Relaxed structures from a DFT study of a free-standing 1.58 nm diameter [111] nanowire of Al (Fm-3m); 85 atoms per repeat

They can include metastable forms, forms that only their symmetry keeps from distorting, and reference structures, such as a clean host or a free molecule. Many lattices were held, and may come from another functional.

A wire (85 Al atoms), relaxed in PBEsol:
85
Lattice="6.908 0 0 0 25.9 0 0 -12.95 22.4301" pbc="T F F"
Al 2.334 5.668 4.222
Al 4.574 7.282 4.222
Al 0.128 4.025 4.263
Al 6.78 8.925 4.263
Al 4.672 4.771 5.436
Al 2.236 8.179 5.436
Al 0 6.475 5.507
Al 0.128 1.679 5.618
Al 2.409 3.253 5.635
Al 4.499 9.697 5.635
Al 6.78 11.271 5.618
Al 4.672 2.322 6.85
Al 2.237 10.628 6.85
Al 2.334 0.823 7.019
Al 0.026 4.057 7.026
Al 2.313 5.702 6.982
Al 4.595 7.248 6.982
Al 6.882 8.893 7.026
Al 4.574 12.127 7.019
Al 4.599 4.804 8.321
Al 2.309 8.146 8.321
Al 4.574 0.015 8.418
Al 0 1.532 8.361
Al 2.313 3.196 8.429
Al 0 6.475 8.354
Al 4.595 9.754 8.429
Al 0 11.418 8.361
Al 2.334 12.935 8.418
Al 2.237 0.618 9.801
Al 4.595 2.423 9.769
Al 0 3.997 9.784
Al 2.303 5.657 9.798
Al 4.605 7.293 9.798
Al 0 8.953 9.784
Al 2.313 10.527 9.769
Al 4.672 12.332 9.801
Al 6.78 -0.77 9.861
Al 0.128 13.72 9.861
Al 4.499 0.032 11.215
Al 6.882 1.638 11.215
Al 2.309 3.133 11.215
Al 4.605 4.839 11.215
Al 0 6.475 11.215
Al 2.303 8.111 11.215
Al 4.599 9.817 11.215
Al 0.026 11.312 11.215
Al 2.409 12.918 11.215
Al 6.78 -0.77 12.569
Al 2.237 0.618 12.629
Al 0 3.997 12.646
Al 2.303 5.657 12.632
Al 4.605 7.293 12.632
Al 0 8.953 12.646
Al 4.672 12.332 12.629
Al 0.128 13.72 12.57
Al 4.595 2.423 12.662
Al 2.313 10.527 12.662
Al 4.574 0.015 14.012
Al 2.313 3.196 14.001
Al 4.595 9.754 14.001
Al 2.334 12.935 14.012
Al 0 1.532 14.069
Al 4.599 4.804 14.109
Al 0 6.475 14.076
Al 2.309 8.146 14.109
Al 0 11.418 14.069
Al 2.334 0.823 15.411
Al 0.026 4.057 15.404
Al 2.313 5.702 15.448
Al 4.595 7.248 15.448
Al 6.882 8.893 15.404
Al 4.574 12.127 15.411
Al 4.672 2.322 15.581
Al 2.236 10.628 15.581
Al 0.128 1.679 16.812
Al 2.409 3.253 16.795
Al 4.499 9.697 16.795
Al 6.78 11.271 16.812
Al 0 6.475 16.923
Al 4.672 4.771 16.994
Al 2.236 8.179 16.994
Al 0.128 4.025 18.167
Al 2.334 5.668 18.208
Al 4.574 7.282 18.208
Al 6.78 8.925 18.167

A wire (85 Al atoms), relaxed in r2SCAN:
85
Lattice="6.908 0 0 0 25.9 0 0 -12.95 22.4301" pbc="T F F"
Al 0.165 4.033 4.307
Al 2.354 5.659 4.269
Al 4.554 7.291 4.269
Al 6.743 8.918 4.307
Al 4.692 4.794 5.481
Al 0 6.475 5.529
Al 2.216 8.156 5.481
Al 0.165 1.714 5.646
Al 6.743 11.236 5.646
Al 2.44 3.284 5.688
Al 4.468 9.666 5.688
Al 4.692 2.35 6.892
Al 2.216 10.6 6.892
Al 2.354 0.867 7.035
Al 2.313 5.71 7.013
Al 4.595 7.24 7.013
Al 4.554 12.083 7.036
Al 0.038 4.07 7.05
Al 6.87 8.88 7.05
Al 4.606 4.816 8.342
Al 2.302 8.134 8.342
Al 4.554 0.051 8.448
Al 0 1.551 8.372
Al 0 6.475 8.372
Al 0 11.399 8.372
Al 2.354 12.899 8.448
Al 2.313 3.218 8.452
Al 4.595 9.732 8.452
Al 2.216 0.669 9.804
Al 4.595 2.453 9.776
Al 0 4.013 9.794
Al 2.303 5.664 9.809
Al 4.605 7.287 9.809
Al 0 8.937 9.794
Al 2.313 10.497 9.776
Al 4.692 12.281 9.804
Al 6.743 -0.729 9.876
Al 0.165 13.679 9.876
Al 4.468 0.092 11.215
Al 6.87 1.666 11.215
Al 2.302 3.158 11.215
Al 4.605 4.852 11.215
Al 0 6.475 11.215
Al 2.303 8.098 11.215
Al 4.606 9.792 11.215
Al 0.038 11.284 11.215
Al 2.44 12.858 11.215
Al 6.743 -0.729 12.554
Al 2.216 0.669 12.626
Al 0 4.013 12.636
Al 2.303 5.663 12.621
Al 4.605 7.286 12.621
Al 0 8.937 12.636
Al 4.692 12.281 12.626
Al 0.165 13.679 12.554
Al 4.595 2.453 12.654
Al 2.313 10.497 12.654
Al 4.554 0.051 13.982
Al 2.313 3.218 13.978
Al 4.595 9.732 13.978
Al 2.354 12.899 13.982
Al 0 1.551 14.058
Al 4.606 4.816 14.088
Al 0 6.475 14.058
Al 2.302 8.134 14.088
Al 0 11.399 14.058
Al 2.354 0.867 15.395
Al 0.038 4.07 15.38
Al 2.313 5.71 15.418
Al 4.595 7.24 15.417
Al 6.87 8.88 15.38
Al 4.554 12.083 15.395
Al 4.692 2.35 15.538
Al 2.216 10.6 15.538
Al 2.44 3.284 16.742
Al 4.468 9.666 16.742
Al 0.166 1.714 16.784
Al 6.743 11.236 16.784
Al 4.692 4.794 16.949
Al 0 6.475 16.901
Al 2.216 8.156 16.949
Al 0.166 4.032 18.123
Al 6.743 8.917 18.123
Al 2.354 5.659 18.161
Al 4.554 7.291 18.161
